Relaxed structures from a DFT study of Ru(cyclo[CCHCHCHCHCH])(chd) adsorbed on Ru(0001) precovered with 3.8 CO per nm²

They can include metastable forms and reference structures, such as a clean host or a free molecule. Learned potentials proposed many of the starting structures, and made any amorphous part.

A slab (C18H13O6Ru101), relaxed in rev-vdW-DF2 with the first 50 atoms held:
138
Lattice="13.5531 0 0 -6.7765 11.7373 0 0 0 25" pbc="T T F"
Ru 0 1.565 6
Ru 2.711 1.565 6
Ru 5.421 1.565 6
Ru 8.132 1.565 6
Ru 10.842 1.565 6
Ru -1.355 3.912 6
Ru 1.355 3.912 6
Ru 4.066 3.912 6
Ru 6.777 3.912 6
Ru 9.487 3.912 6
Ru -2.711 6.26 6
Ru 0 6.26 6
Ru 2.711 6.26 6
Ru 5.421 6.26 6
Ru 8.132 6.26 6
Ru -4.066 8.607 6
Ru -1.355 8.607 6
Ru 1.355 8.607 6
Ru 4.066 8.607 6
Ru 6.776 8.607 6
Ru -5.421 10.955 6
Ru -2.711 10.955 6
Ru 0 10.955 6
Ru 2.711 10.955 6
Ru 5.421 10.955 6
Ru 1.355 0.782 8.138
Ru 4.066 0.782 8.138
Ru 6.777 0.782 8.138
Ru 9.487 0.782 8.138
Ru 12.198 0.782 8.138
Ru 0 3.13 8.138
Ru 2.711 3.13 8.138
Ru 5.421 3.13 8.138
Ru 8.132 3.13 8.138
Ru 10.843 3.13 8.138
Ru -1.355 5.477 8.138
Ru 1.355 5.477 8.138
Ru 4.066 5.477 8.138
Ru 6.777 5.477 8.138
Ru 9.487 5.477 8.138
Ru -2.711 7.825 8.138
Ru 0 7.825 8.138
Ru 2.711 7.825 8.138
Ru 5.421 7.825 8.138
Ru 8.132 7.825 8.138
Ru -4.066 10.172 8.138
Ru -1.355 10.172 8.138
Ru 1.355 10.172 8.138
Ru 4.066 10.172 8.138
Ru 6.777 10.172 8.138
Ru 1.349 3.9 10.244
Ru 2.725 6.269 10.241
Ru 2.717 1.542 10.275
Ru 0.008 1.566 10.261
Ru 5.422 1.583 10.273
Ru 8.14 1.552 10.258
Ru 10.828 1.563 10.258
Ru -1.35 3.903 10.276
Ru 4.077 3.913 10.275
Ru 6.77 3.909 10.273
Ru 9.499 3.912 10.266
Ru -2.709 6.269 10.279
Ru -0.007 6.262 10.252
Ru 5.439 6.262 10.268
Ru 8.129 6.258 10.294
Ru -4.061 8.59 10.259
Ru -1.355 8.61 10.284
Ru 1.355 8.598 10.282
Ru 4.056 8.615 10.263
Ru 6.794 8.618 10.255
Ru -0.003 10.942 10.271
Ru 5.422 10.944 10.255
Ru -5.434 10.956 10.256
Ru -2.692 10.953 10.26
Ru 2.715 10.971 10.28
Ru 1.349 0.762 12.307
Ru 4.048 0.765 12.318
Ru 9.496 0.755 12.337
Ru -0.023 3.138 12.325
Ru 10.86 3.155 12.325
Ru 1.405 5.46 12.316
Ru -2.673 7.824 12.334
Ru 2.702 7.863 12.327
Ru -1.335 10.128 12.337
Ru 1.361 10.146 12.333
Ru 4.044 10.185 12.323
Ru 6.797 10.182 12.318
Ru 2.687 3.074 12.387
Ru 8.16 3.11 12.429
Ru 5.373 3.156 12.408
Ru 9.554 5.449 12.397
Ru -1.355 5.451 12.391
Ru 4.1 5.515 12.386
Ru 6.792 5.488 12.393
Ru 0.026 7.816 12.388
Ru 5.423 7.876 12.424
Ru 8.149 7.855 12.394
Ru 6.771 0.737 12.451
Ru 12.197 0.782 12.466
Ru -4.048 10.17 12.465
C 8.207 6.295 13.77
C 6.507 0.448 14.29
C 12.268 0.861 14.344
C 8.279 3.053 14.31
C 2.08 5.027 14.315
C 5.471 8.234 14.273
C -4.059 10.189 14.345
Ru 0.242 6.084 14.428
C 4.658 3.514 14.537
C 2.129 3.566 14.487
C 3.382 5.688 14.495
C 3.364 2.844 14.561
C 4.614 4.967 14.575
H 1.212 3.05 14.794
H 3.377 6.735 14.814
H -2.755 7.487 14.84
H 3.334 1.808 14.915
H 5.501 5.492 14.941
O 8.171 6.269 14.972
H 5.476 3.03 15.082
H -1.175 9.156 15.109
O 6.332 0.304 15.433
O 5.485 8.404 15.424
O 12.329 0.929 15.503
O 8.332 3.027 15.469
H -2.302 5.114 15.509
O -4.049 10.205 15.508
C -1.588 5.915 15.719
H 1.143 8.492 15.682
C -2.158 7.318 15.761
C 0.318 7.787 15.815
C -1.066 8.392 15.899
C -0.424 5.582 16.464
C 0.599 6.571 16.514
H -2.892 7.377 16.586
H -0.242 4.569 16.831
H 1.575 6.348 16.948
H -1.158 8.931 16.86

A slab (C18H13O6Ru101), relaxed in rev-vdW-DF2 with the first 50 atoms held:
138
Lattice="13.5531 0 0 -6.7765 11.7373 0 0 0 25" pbc="T T F"
Ru 0 1.565 6
Ru 2.711 1.565 6
Ru 5.421 1.565 6
Ru 8.132 1.565 6
Ru 10.842 1.565 6
Ru -1.355 3.912 6
Ru 1.355 3.912 6
Ru 4.066 3.912 6
Ru 6.777 3.912 6
Ru 9.487 3.912 6
Ru -2.711 6.26 6
Ru 0 6.26 6
Ru 2.711 6.26 6
Ru 5.421 6.26 6
Ru 8.132 6.26 6
Ru -4.066 8.607 6
Ru -1.355 8.607 6
Ru 1.355 8.607 6
Ru 4.066 8.607 6
Ru 6.776 8.607 6
Ru -5.421 10.955 6
Ru -2.711 10.955 6
Ru 0 10.955 6
Ru 2.711 10.955 6
Ru 5.421 10.955 6
Ru 1.355 0.782 8.138
Ru 4.066 0.782 8.138
Ru 6.777 0.782 8.138
Ru 9.487 0.782 8.138
Ru 12.198 0.782 8.138
Ru 0 3.13 8.138
Ru 2.711 3.13 8.138
Ru 5.421 3.13 8.138
Ru 8.132 3.13 8.138
Ru 10.843 3.13 8.138
Ru -1.355 5.477 8.138
Ru 1.355 5.477 8.138
Ru 4.066 5.477 8.138
Ru 6.777 5.477 8.138
Ru 9.487 5.477 8.138
Ru -2.711 7.825 8.138
Ru 0 7.825 8.138
Ru 2.711 7.825 8.138
Ru 5.421 7.825 8.138
Ru 8.132 7.825 8.138
Ru -4.066 10.172 8.138
Ru -1.355 10.172 8.138
Ru 1.355 10.172 8.138
Ru 4.066 10.172 8.138
Ru 6.777 10.172 8.138
Ru 1.353 3.904 10.248
Ru 2.723 6.269 10.248
Ru 2.714 1.543 10.277
Ru 8.144 1.549 10.255
Ru 0.01 1.563 10.262
Ru 5.423 1.585 10.275
Ru 10.825 1.563 10.264
Ru -1.349 3.897 10.272
Ru 4.072 3.909 10.276
Ru 6.758 3.903 10.273
Ru 9.5 3.916 10.274
Ru 8.141 6.247 10.268
Ru -2.715 6.267 10.29
Ru -0.006 6.274 10.261
Ru 5.443 6.261 10.265
Ru -4.059 8.6 10.257
Ru -1.358 8.612 10.278
Ru 1.356 8.594 10.266
Ru 4.058 8.609 10.274
Ru 6.787 8.619 10.263
Ru -5.438 10.949 10.251
Ru -2.691 10.948 10.27
Ru -0.004 10.94 10.263
Ru 5.423 10.946 10.275
Ru 2.717 10.975 10.26
Ru 1.344 0.76 12.311
Ru 4.046 0.768 12.317
Ru 9.496 0.778 12.338
Ru -0.019 3.129 12.318
Ru 10.852 3.14 12.323
Ru 1.387 5.445 12.323
Ru 6.78 5.493 12.318
Ru 9.531 5.463 12.335
Ru -2.684 7.814 12.343
Ru 2.725 7.834 12.325
Ru 5.421 7.852 12.314
Ru -1.34 10.127 12.337
Ru 4.09 10.162 12.323
Ru 6.762 10.158 12.332
Ru 6.755 0.765 12.426
Ru 2.68 3.073 12.396
Ru 8.157 3.143 12.444
Ru 5.368 3.165 12.413
Ru -1.346 5.45 12.374
Ru 4.101 5.53 12.393
Ru 0.001 7.806 12.396
Ru 12.197 0.783 12.471
Ru 8.132 7.792 12.465
Ru 1.385 10.146 12.463
Ru -4.039 10.187 12.461
C 6.404 0.661 14.272
C 12.266 0.887 14.346
C 8.25 3.332 14.312
C 2.052 5.014 14.325
C 8.006 7.555 14.324
C 1.704 9.994 14.31
C -3.934 10.402 14.326
Ru 0.222 6.078 14.436
C 2.154 3.556 14.505
C 4.679 3.59 14.544
C 3.332 5.725 14.489
C 3.411 2.877 14.575
C 4.587 5.043 14.573
H 1.257 3.011 14.822
H 3.297 6.777 14.797
H -2.615 7.79 14.821
H 3.42 1.841 14.929
H 5.454 5.6 14.941
H -3.135 5.551 15.025
H 5.511 3.14 15.096
O 6.184 0.612 15.414
O 12.324 0.977 15.505
O 8.277 3.453 15.469
O 7.932 7.399 15.476
O 1.887 9.896 15.456
O -3.855 10.539 15.479
H -1.319 3.97 15.619
H -0.405 8.712 15.572
C -2.164 7.368 15.747
C -0.682 7.67 15.744
C -1.189 5.046 15.771
C -2.459 5.863 15.843
C -0.036 5.467 16.505
C 0.223 6.868 16.491
H -2.64 7.927 16.575
H -2.988 5.62 16.783
H 0.677 4.767 16.943
H 1.16 7.271 16.883

A slab (C18H13O6Ru101), relaxed in rev-vdW-DF2 with the first 50 atoms held:
138
Lattice="13.5531 0 0 -6.7765 11.7373 0 0 0 25" pbc="T T F"
Ru 0 1.565 6
Ru 2.711 1.565 6
Ru 5.421 1.565 6
Ru 8.132 1.565 6
Ru 10.842 1.565 6
Ru -1.355 3.912 6
Ru 1.355 3.912 6
Ru 4.066 3.912 6
Ru 6.777 3.912 6
Ru 9.487 3.912 6
Ru -2.711 6.26 6
Ru 0 6.26 6
Ru 2.711 6.26 6
Ru 5.421 6.26 6
Ru 8.132 6.26 6
Ru -4.066 8.607 6
Ru -1.355 8.607 6
Ru 1.355 8.607 6
Ru 4.066 8.607 6
Ru 6.776 8.607 6
Ru -5.421 10.955 6
Ru -2.711 10.955 6
Ru 0 10.955 6
Ru 2.711 10.955 6
Ru 5.421 10.955 6
Ru 1.355 0.782 8.138
Ru 4.066 0.782 8.138
Ru 6.777 0.782 8.138
Ru 9.487 0.782 8.138
Ru 12.198 0.782 8.138
Ru 0 3.13 8.138
Ru 2.711 3.13 8.138
Ru 5.421 3.13 8.138
Ru 8.132 3.13 8.138
Ru 10.843 3.13 8.138
Ru -1.355 5.477 8.138
Ru 1.355 5.477 8.138
Ru 4.066 5.477 8.138
Ru 6.777 5.477 8.138
Ru 9.487 5.477 8.138
Ru -2.711 7.825 8.138
Ru 0 7.825 8.138
Ru 2.711 7.825 8.138
Ru 5.421 7.825 8.138
Ru 8.132 7.825 8.138
Ru -4.066 10.172 8.138
Ru -1.355 10.172 8.138
Ru 1.355 10.172 8.138
Ru 4.066 10.172 8.138
Ru 6.777 10.172 8.138
Ru 1.348 3.901 10.243
Ru 2.727 6.266 10.242
Ru 2.715 1.543 10.277
Ru 0.014 1.568 10.258
Ru 5.418 1.586 10.272
Ru 8.139 1.553 10.259
Ru 10.826 1.56 10.259
Ru -1.349 3.908 10.279
Ru 4.072 3.91 10.278
Ru 6.763 3.909 10.271
Ru 9.502 3.911 10.262
Ru -2.703 6.263 10.285
Ru -0.012 6.262 10.254
Ru 5.439 6.259 10.268
Ru 8.131 6.255 10.278
Ru -4.063 8.598 10.267
Ru -1.362 8.609 10.278
Ru 1.366 8.601 10.28
Ru 4.054 8.613 10.257
Ru 6.795 8.62 10.252
Ru -0.001 10.946 10.27
Ru 5.423 10.943 10.254
Ru -5.431 10.957 10.259
Ru -2.696 10.952 10.257
Ru 2.721 10.973 10.291
Ru 1.351 0.762 12.31
Ru 4.044 0.759 12.318
Ru -0.023 3.142 12.324
Ru 10.85 3.148 12.325
Ru 1.401 5.461 12.316
Ru 6.814 5.505 12.329
Ru 9.52 5.482 12.331
Ru -2.709 7.808 12.336
Ru 2.697 7.821 12.323
Ru 8.156 7.803 12.328
Ru -1.33 10.124 12.332
Ru 6.785 10.179 12.317
Ru 6.741 0.765 12.429
Ru 9.487 0.79 12.409
Ru 2.681 3.075 12.39
Ru 5.367 3.153 12.413
Ru 8.16 3.152 12.445
Ru -1.355 5.451 12.4
Ru 4.098 5.519 12.382
Ru 0.031 7.83 12.381
Ru 5.456 7.861 12.435
Ru 1.314 10.137 12.393
Ru 4.092 10.163 12.388
Ru 12.226 0.8 12.451
Ru -4.052 10.17 12.472
C 2.725 10.911 13.773
C 6.45 0.584 14.281
C 12.403 0.932 14.323
C 8.234 3.293 14.318
C 2.075 5.06 14.316
C 5.598 8.163 14.287
C -4.065 10.197 14.35
Ru 0.26 6.139 14.43
C 4.639 3.522 14.536
C 2.112 3.598 14.489
C 3.384 5.712 14.486
C 3.338 2.865 14.566
C 4.608 4.976 14.559
H 1.19 3.093 14.8
H 3.392 6.759 14.806
H 3.3 1.832 14.928
H 5.504 5.494 14.914
H -2.789 7.434 14.94
O 2.692 10.891 14.973
H 5.45 3.039 15.09
H -1.236 9.15 15.084
O 6.264 0.496 15.427
O 5.666 8.299 15.441
O 12.524 1.03 15.474
O 8.249 3.385 15.478
O -4.058 10.216 15.513
H -2.201 5.088 15.585
H 1.118 8.603 15.643
C -1.515 5.919 15.769
C -2.137 7.3 15.827
C 0.323 7.867 15.8
C -1.081 8.418 15.898
C -0.319 5.638 16.487
C 0.664 6.67 16.5
H -2.816 7.341 16.699
H -1.169 8.989 16.84
H -0.086 4.638 16.859
H 1.661 6.487 16.907

A slab (C18H13O6Ru101), relaxed in rev-vdW-DF2 with the first 50 atoms held:
138
Lattice="13.5531 0 0 -6.7765 11.7373 0 0 0 25" pbc="T T F"
Ru 0 1.565 6
Ru 2.711 1.565 6
Ru 5.421 1.565 6
Ru 8.132 1.565 6
Ru 10.842 1.565 6
Ru -1.355 3.912 6
Ru 1.355 3.912 6
Ru 4.066 3.912 6
Ru 6.777 3.912 6
Ru 9.487 3.912 6
Ru -2.711 6.26 6
Ru 0 6.26 6
Ru 2.711 6.26 6
Ru 5.421 6.26 6
Ru 8.132 6.26 6
Ru -4.066 8.607 6
Ru -1.355 8.607 6
Ru 1.355 8.607 6
Ru 4.066 8.607 6
Ru 6.776 8.607 6
Ru -5.421 10.955 6
Ru -2.711 10.955 6
Ru 0 10.955 6
Ru 2.711 10.955 6
Ru 5.421 10.955 6
Ru 1.355 0.782 8.138
Ru 4.066 0.782 8.138
Ru 6.777 0.782 8.138
Ru 9.487 0.782 8.138
Ru 12.198 0.782 8.138
Ru 0 3.13 8.138
Ru 2.711 3.13 8.138
Ru 5.421 3.13 8.138
Ru 8.132 3.13 8.138
Ru 10.843 3.13 8.138
Ru -1.355 5.477 8.138
Ru 1.355 5.477 8.138
Ru 4.066 5.477 8.138
Ru 6.777 5.477 8.138
Ru 9.487 5.477 8.138
Ru -2.711 7.825 8.138
Ru 0 7.825 8.138
Ru 2.711 7.825 8.138
Ru 5.421 7.825 8.138
Ru 8.132 7.825 8.138
Ru -4.066 10.172 8.138
Ru -1.355 10.172 8.138
Ru 1.355 10.172 8.138
Ru 4.066 10.172 8.138
Ru 6.777 10.172 8.138
Ru 1.349 3.9 10.244
Ru 2.716 1.539 10.276
Ru 0.009 1.564 10.264
Ru 5.422 1.584 10.274
Ru 8.141 1.56 10.265
Ru 10.822 1.558 10.255
Ru -1.349 3.908 10.279
Ru 4.074 3.907 10.277
Ru 6.763 3.902 10.272
Ru 9.503 3.914 10.265
Ru -2.703 6.263 10.286
Ru -0.011 6.262 10.254
Ru 2.728 6.271 10.252
Ru 5.437 6.257 10.268
Ru 8.134 6.252 10.276
Ru -4.061 8.596 10.265
Ru -1.367 8.607 10.278
Ru 1.366 8.598 10.276
Ru 4.062 8.604 10.257
Ru 6.789 8.627 10.257
Ru -0.001 10.939 10.275
Ru 5.432 10.939 10.255
Ru -5.434 10.953 10.266
Ru -2.692 10.953 10.26
Ru 2.71 10.976 10.262
Ru 1.355 0.759 12.311
Ru 4.05 0.756 12.318
Ru 9.491 0.793 12.339
Ru -0.021 3.144 12.323
Ru 10.852 3.148 12.325
Ru 1.4 5.455 12.316
Ru 6.818 5.499 12.324
Ru 9.522 5.484 12.334
Ru -2.709 7.804 12.336
Ru 2.682 7.827 12.332
Ru 8.164 7.8 12.326
Ru -1.335 10.127 12.333
Ru 1.333 10.148 12.323
Ru 6.794 10.175 12.332
Ru 6.774 0.744 12.446
Ru 2.681 3.069 12.39
Ru 5.365 3.145 12.41
Ru 8.161 3.151 12.449
Ru -1.343 5.455 12.4
Ru 4.097 5.509 12.383
Ru 0.03 7.831 12.385
Ru 5.472 7.839 12.43
Ru 4.03 10.18 12.437
Ru 12.211 0.798 12.451
Ru -4.055 10.165 12.473
C 6.624 0.495 14.304
C 12.439 1.017 14.307
C 8.196 3.35 14.318
C 2.085 5.045 14.314
C 5.818 7.98 14.274
C 3.598 10.171 14.275
Ru 0.281 6.14 14.441
C -4.108 10.148 14.351
C 4.629 3.474 14.537
C 2.105 3.581 14.487
C 3.403 5.681 14.489
C 3.322 2.832 14.565
C 4.616 4.926 14.563
H 1.177 3.087 14.796
H 3.427 6.726 14.814
H 3.269 1.798 14.921
H 5.519 5.429 14.92
H 5.439 2.975 15.082
H -2.892 7.118 15.066
H -1.486 8.963 15.115
O 5.998 8.036 15.424
O 3.349 10.151 15.412
O 6.519 0.364 15.457
O 12.592 1.164 15.452
O 8.188 3.469 15.476
O -4.135 10.139 15.514
H -2.023 4.844 15.628
H 0.924 8.674 15.654
C -1.422 5.74 15.808
C 0.21 7.863 15.82
C -2.183 7.047 15.912
C -1.242 8.269 15.938
C -0.188 5.576 16.501
C 0.683 6.704 16.505
H -2.806 7.012 16.825
H 0.154 4.604 16.863
H 1.704 6.62 16.884
H -1.37 8.847 16.872
